Relaxed surfaces of YCu3O4 (Pm-3n)

Miller indices refer to the conventional cell with roughly a = 5.6 Å. A slab's termination, or an adsorbate's site, needn't be the most stable one. Unless it was free, the lattice is the bulk crystal's, which may come from another functional.

A (211) slab with O added as an adsorbate (48 Cu, 65 O and 16 Y atoms), relaxed in RPBE with the first 88 atoms held:
129
Lattice="8.0716 0 0 0 19.7713 0 0 0 24.6203" pbc="T T F"
O 6.134 2.311 6.583
O 1.938 7.254 6.583
O 6.134 12.196 6.583
O 1.938 17.139 6.583
Cu 4.973 0.875 6.988
Cu 3.099 5.818 6.988
Cu 4.973 10.761 6.988
Cu 3.099 15.703 6.988
Cu 5.999 4.096 7.432
Cu 2.073 9.038 7.432
Cu 5.999 13.981 7.432
Cu 2.073 18.924 7.432
O 4.005 4.228 7.59
O 8.004 4.151 7.612
O 0.067 9.094 7.612
O 4.067 9.171 7.59
O 8.004 14.037 7.612
O 4.005 14.114 7.59
O 0.067 18.98 7.612
O 4.067 19.057 7.59
Y 7.899 1.631 7.713
Y 0.173 6.574 7.713
Y 7.899 11.516 7.713
Y 0.173 16.459 7.713
Cu 3.117 2.538 7.944
Cu 4.955 7.481 7.944
Cu 3.117 12.424 7.944
Cu 4.955 17.367 7.944
O 2.074 0.968 8.394
O 5.997 5.911 8.394
O 2.074 10.854 8.394
O 5.997 15.797 8.394
O 6.088 0.784 8.891
O 1.983 5.727 8.891
O 6.088 10.67 8.891
O 1.983 15.613 8.891
Cu 1.009 4.119 9.313
Cu 7.063 9.062 9.313
Cu 1.009 14.005 9.313
Cu 7.063 18.948 9.313
Y 4.036 0 9.895
O 0 2.471 9.895
O 4.036 2.471 9.895
Cu 6.054 2.471 9.895
Y 4.036 4.943 9.895
O 0 7.414 9.895
Cu 2.018 7.414 9.895
O 4.036 7.414 9.895
Y 4.036 9.886 9.895
O 0 12.357 9.895
O 4.036 12.357 9.895
Cu 6.054 12.357 9.895
Y 4.036 14.828 9.895
O 0 17.3 9.895
Cu 2.018 17.3 9.895
O 4.036 17.3 9.895
Cu 1.009 0.824 10.478
Cu 7.063 5.767 10.478
Cu 1.009 10.709 10.478
Cu 7.063 15.652 10.478
O 2.018 4.119 11.06
O 6.054 4.119 11.06
O 2.018 9.062 11.06
O 6.054 9.062 11.06
O 2.018 14.005 11.06
O 6.054 14.005 11.06
O 2.018 18.948 11.06
O 6.054 18.948 11.06
Cu 3.027 2.471 11.643
Cu 5.045 7.414 11.643
Cu 3.027 12.357 11.643
Cu 5.045 17.3 11.643
O 0 0.824 12.225
O 4.036 0.824 12.225
Cu 6.054 0.824 12.225
Y 0 3.295 12.225
O 0 5.767 12.225
Cu 2.018 5.767 12.225
O 4.036 5.767 12.225
Y 0 8.238 12.225
O 0 10.709 12.225
O 4.036 10.709 12.225
Cu 6.054 10.709 12.225
Y 0 13.181 12.225
O 0 15.652 12.225
Cu 2.018 15.652 12.225
O 4.036 15.652 12.225
Y 0 18.124 12.225
Cu 5.079 4.203 12.78
Cu 3.116 9.09 12.843
Cu 4.975 13.973 12.78
Cu 3.083 18.967 12.808
O 5.997 2.529 13.157
O 5.971 12.35 13.238
O 2.046 17.379 13.217
O 2.101 7.447 13.254
O 2.017 2.267 13.436
O 6.164 17.335 13.383
O 6.063 7.241 13.452
O 1.986 12.274 13.697
Cu 0.995 0.761 14.044
Cu 7.013 5.679 14.034
Cu 7.131 15.669 13.997
Cu 0.918 10.719 14.12
O 0.066 14.079 14.318
Y 4.159 1.934 14.4
O 7.923 4.024 14.549
O 4.252 4.243 14.521
Y 3.859 6.539 14.492
O 8.027 9.087 14.482
O 3.942 13.996 14.52
Y 4.073 16.52 14.529
O 0.06 18.897 14.512
O 4.139 18.882 14.48
O 4.21 9.139 14.595
Cu 6.106 9.054 14.564
Y 4.189 11.54 14.569
Cu 1.953 14.111 14.603
Cu 6.112 19.062 14.595
Cu 1.048 17.322 15.041
Cu 7.083 2.421 15.154
Cu 1.028 7.759 15.303
Cu 1.08 5.126 15.401
O 5.889 1.025 15.498
O 5.914 15.662 15.494
O 2.159 15.862 15.473
Cu 5.431 13.919 15.9
O 2.229 6.456 15.951
O 5.066 12.211 16.331

A (211) slab (48 Cu, 64 O and 16 Y atoms), relaxed in RPBE with the first 88 atoms held:
128
Lattice="8.0716 0 0 0 19.7713 0 0 0 24.6203" pbc="T T F"
O 6.134 2.311 6.583
O 1.938 7.254 6.583
O 6.134 12.196 6.583
O 1.938 17.139 6.583
Cu 4.973 0.875 6.988
Cu 3.099 5.818 6.988
Cu 4.973 10.761 6.988
Cu 3.099 15.703 6.988
Cu 5.999 4.096 7.432
Cu 2.073 9.038 7.432
Cu 5.999 13.981 7.432
Cu 2.073 18.924 7.432
O 4.005 4.228 7.59
O 8.004 4.151 7.612
O 0.067 9.094 7.612
O 4.067 9.171 7.59
O 8.004 14.037 7.612
O 4.005 14.114 7.59
O 0.067 18.98 7.612
O 4.067 19.057 7.59
Y 7.899 1.631 7.713
Y 0.173 6.574 7.713
Y 7.899 11.516 7.713
Y 0.173 16.459 7.713
Cu 3.117 2.538 7.944
Cu 4.955 7.481 7.944
Cu 3.117 12.424 7.944
Cu 4.955 17.367 7.944
O 2.074 0.968 8.394
O 5.997 5.911 8.394
O 2.074 10.854 8.394
O 5.997 15.797 8.394
O 6.088 0.784 8.891
O 1.983 5.727 8.891
O 6.088 10.67 8.891
O 1.983 15.613 8.891
Cu 1.009 4.119 9.313
Cu 7.063 9.062 9.313
Cu 1.009 14.005 9.313
Cu 7.063 18.948 9.313
Y 4.036 0 9.895
O 0 2.471 9.895
O 4.036 2.471 9.895
Cu 6.054 2.471 9.895
Y 4.036 4.943 9.895
O 0 7.414 9.895
Cu 2.018 7.414 9.895
O 4.036 7.414 9.895
Y 4.036 9.886 9.895
O 0 12.357 9.895
O 4.036 12.357 9.895
Cu 6.054 12.357 9.895
Y 4.036 14.828 9.895
O 0 17.3 9.895
Cu 2.018 17.3 9.895
O 4.036 17.3 9.895
Cu 1.009 0.824 10.478
Cu 7.063 5.767 10.478
Cu 1.009 10.709 10.478
Cu 7.063 15.652 10.478
O 2.018 4.119 11.06
O 6.054 4.119 11.06
O 2.018 9.062 11.06
O 6.054 9.062 11.06
O 2.018 14.005 11.06
O 6.054 14.005 11.06
O 2.018 18.948 11.06
O 6.054 18.948 11.06
Cu 3.027 2.471 11.643
Cu 5.045 7.414 11.643
Cu 3.027 12.357 11.643
Cu 5.045 17.3 11.643
O 0 0.824 12.225
O 4.036 0.824 12.225
Cu 6.054 0.824 12.225
Y 0 3.295 12.225
O 0 5.767 12.225
Cu 2.018 5.767 12.225
O 4.036 5.767 12.225
Y 0 8.238 12.225
O 0 10.709 12.225
O 4.036 10.709 12.225
Cu 6.054 10.709 12.225
Y 0 13.181 12.225
O 0 15.652 12.225
Cu 2.018 15.652 12.225
O 4.036 15.652 12.225
Y 0 18.124 12.225
Cu 5.095 4.214 12.784
Cu 3.077 9.069 12.826
Cu 4.995 14.031 12.81
Cu 3.085 18.977 12.814
O 5.999 2.532 13.151
O 5.99 12.418 13.22
O 2.067 17.366 13.215
O 2.076 7.435 13.256
O 2.014 2.254 13.448
O 6.073 7.369 13.652
O 1.962 12.265 13.688
O 6.127 17.178 13.684
Cu 0.975 0.751 14.057
Cu 7.049 5.759 14.114
Cu 0.912 10.721 14.157
Cu 7.154 15.611 14.163
Y 4.15 1.961 14.393
Y 4.21 11.57 14.42
Y 3.847 16.51 14.42
O 7.908 4.029 14.549
O 4.267 4.248 14.52
Y 3.863 6.544 14.488
O 0.002 9.066 14.496
O 4.113 9.132 14.524
O 8.036 13.921 14.528
O 3.951 14.002 14.53
O 4.109 18.832 14.509
O 0.014 18.884 14.517
Cu 6.09 9.16 14.674
Cu 1.952 14.06 14.684
Cu 6.071 18.997 14.652
Cu 7.076 2.409 15.141
Cu 7.13 12.35 15.146
Cu 0.917 17.291 15.121
Cu 1.048 7.727 15.305
Cu 1.093 5.102 15.403
O 5.873 1.001 15.469
O 2.066 15.846 15.534
O 5.972 10.926 15.569
O 2.251 6.425 15.963

A (110) slab (36 Cu, 48 O and 12 Y atoms), relaxed in r2SCAN with the first 48 atoms held:
96
Lattice="7.9094 0 0 -0.0126 11.1899 0 0 0 26.1976" pbc="T T F"
Cu 5.926 1.397 5.699
O 7.047 2.797 5.653
Cu 5.923 4.195 5.703
O 4.799 5.592 5.652
Cu 5.92 6.992 5.7
O 7.039 8.392 5.653
Cu 5.916 9.79 5.703
O 4.792 11.187 5.652
Y 3.694 0.003 7.438
Y 0.245 2.794 7.441
O 1.963 4.2 7.438
Y 3.687 5.598 7.438
Y 0.239 8.389 7.442
O 1.957 9.795 7.438
O 1.968 1.396 7.461
O 1.962 6.991 7.461
Cu 3.008 2.804 8.359
Cu 0.92 5.59 8.354
Cu 3.001 8.399 8.359
Cu 0.914 11.185 8.354
O 4.035 1.416 9.285
Cu 5.925 1.394 9.261
O 7.814 1.379 9.283
O 4.037 4.186 9.277
Cu 5.923 4.198 9.253
O 7.81 4.21 9.277
O 4.028 7.011 9.285
Cu 5.918 6.989 9.261
O 7.808 6.974 9.283
O 4.03 9.781 9.277
Cu 5.917 9.793 9.253
O 7.804 9.805 9.277
Cu 2.972 0 10.358
Cu 0.988 2.803 10.358
Cu 2.966 5.595 10.358
Cu 0.982 8.398 10.358
Y 0 0 11.349
O 1.977 1.4 11.349
Y 3.952 2.797 11.349
O 1.974 4.201 11.332
O 5.926 4.195 11.349
Y -0.006 5.595 11.349
O 1.971 6.995 11.349
Y 3.945 8.392 11.349
O 1.967 9.796 11.332
O 5.92 9.79 11.349
O 5.929 1.394 11.366
O 5.923 6.989 11.366
Cu 6.911 2.799 12.338
Cu 4.927 5.589 12.34
Cu 6.905 8.394 12.338
Cu 4.921 11.184 12.34
O 0.027 4.217 13.248
O 0.021 9.812 13.248
O 0.043 1.396 13.256
O 3.922 1.427 13.27
O 3.896 4.183 13.261
O 0.036 6.991 13.256
O 3.916 7.022 13.27
O 3.89 9.778 13.261
Cu 1.985 1.404 13.36
Cu 1.964 4.207 13.353
Cu 1.978 6.999 13.36
Cu 1.958 9.802 13.353
Cu 6.93 0.021 14.201
Cu 4.938 2.804 14.214
Cu 6.923 5.616 14.201
Cu 4.932 8.399 14.214
O 5.935 1.409 15.092
O 5.929 4.218 15.06
O 5.928 7.004 15.092
O 5.923 9.813 15.06
O 1.967 1.389 15.373
Y 0.065 2.799 15.445
O 1.965 4.198 15.355
Y 3.877 5.592 15.439
O 1.961 6.984 15.373
Y 0.059 8.394 15.445
O 1.959 9.793 15.355
Y 3.87 11.187 15.439
Cu 0.848 0.001 16.366
Cu 3.099 2.787 16.359
Cu 0.842 5.596 16.366
Cu 3.093 8.382 16.359
O 4.117 1.404 17.097
Cu 5.931 1.389 17.111
O 7.749 1.386 17.1
O 4.109 4.176 17.082
Cu 5.923 4.193 17.101
O 7.741 4.206 17.092
O 4.111 6.999 17.097
Cu 5.925 6.984 17.111
O 7.743 6.981 17.1
O 4.103 9.771 17.082
Cu 5.917 9.788 17.101
O 7.735 9.801 17.092

A (110) slab with H added as an adsorbate (36 Cu, 1 H, 48 O and 12 Y atoms, net moment 0.5 μB), relaxed in r2SCAN with the first 48 atoms held:
97
Lattice="7.9094 0 0 -0.0126 11.1899 0 0 0 26.1976" pbc="T T F"
Cu 5.926 1.397 5.699
O 7.047 2.797 5.653
Cu 5.923 4.195 5.703
O 4.799 5.592 5.652
Cu 5.92 6.992 5.7
O 7.039 8.392 5.653
Cu 5.916 9.79 5.703
O 4.792 11.187 5.652
Y 3.694 0.003 7.438
Y 0.245 2.794 7.441
O 1.963 4.2 7.438
Y 3.687 5.598 7.438
Y 0.239 8.389 7.442
O 1.957 9.795 7.438
O 1.968 1.396 7.461
O 1.962 6.991 7.461
Cu 3.008 2.804 8.359
Cu 0.92 5.59 8.354
Cu 3.001 8.399 8.359
Cu 0.914 11.185 8.354
O 4.035 1.416 9.285
Cu 5.925 1.394 9.261
O 7.814 1.379 9.283
O 4.037 4.186 9.277
Cu 5.923 4.198 9.253
O 7.81 4.21 9.277
O 4.028 7.011 9.285
Cu 5.918 6.989 9.261
O 7.808 6.974 9.283
O 4.03 9.781 9.277
Cu 5.917 9.793 9.253
O 7.804 9.805 9.277
Cu 2.972 0 10.358
Cu 0.988 2.803 10.358
Cu 2.966 5.595 10.358
Cu 0.982 8.398 10.358
Y 0 0 11.349
O 1.977 1.4 11.349
Y 3.952 2.797 11.349
O 1.974 4.201 11.332
O 5.926 4.195 11.349
Y -0.006 5.595 11.349
O 1.971 6.995 11.349
Y 3.945 8.392 11.349
O 1.967 9.796 11.332
O 5.92 9.79 11.349
O 5.929 1.394 11.366
O 5.923 6.989 11.366
Cu 6.911 2.798 12.343
Cu 4.927 5.587 12.341
Cu 6.907 8.393 12.338
Cu 4.92 11.183 12.327
O 0.023 4.213 13.246
O 0.02 9.814 13.247
O 0.043 1.395 13.277
O 3.917 1.422 13.259
O 3.895 4.181 13.263
O 0.036 6.987 13.258
O 3.916 7.019 13.269
Cu 1.954 9.799 13.348
O 3.891 9.785 13.276
Cu 1.986 1.404 13.365
Cu 1.961 4.197 13.352
Cu 1.978 6.994 13.363
Cu 6.912 0.023 14.203
Cu 4.934 2.802 14.215
Cu 6.922 5.607 14.2
Cu 4.94 8.381 14.208
O 5.926 9.796 15.048
O 5.884 1.403 15.112
O 5.931 4.213 15.062
O 5.928 6.992 15.093
O 1.981 9.782 15.348
O 2.024 1.379 15.403
O 1.952 4.18 15.351
O 1.964 6.976 15.377
Y 0.057 8.377 15.449
Y 3.931 11.146 15.365
Y 0.027 2.772 15.462
Y 3.876 5.597 15.453
Cu 3.047 2.8 16.359
Cu 0.833 5.577 16.38
Cu 3.103 8.4 16.365
Cu 0.882 11.161 16.363
O 7.82 1.351 17.123
O 4.088 4.156 17.08
Cu 5.91 4.177 17.114
O 7.729 4.179 17.108
O 4.111 7.013 17.107
Cu 5.925 6.985 17.127
O 7.74 6.972 17.108
O 4.103 9.832 17.089
Cu 5.936 9.831 17.134
O 7.753 9.788 17.094
Cu 6.026 1.285 17.293
O 4.134 1.367 17.265
H 3.717 0.955 18.033
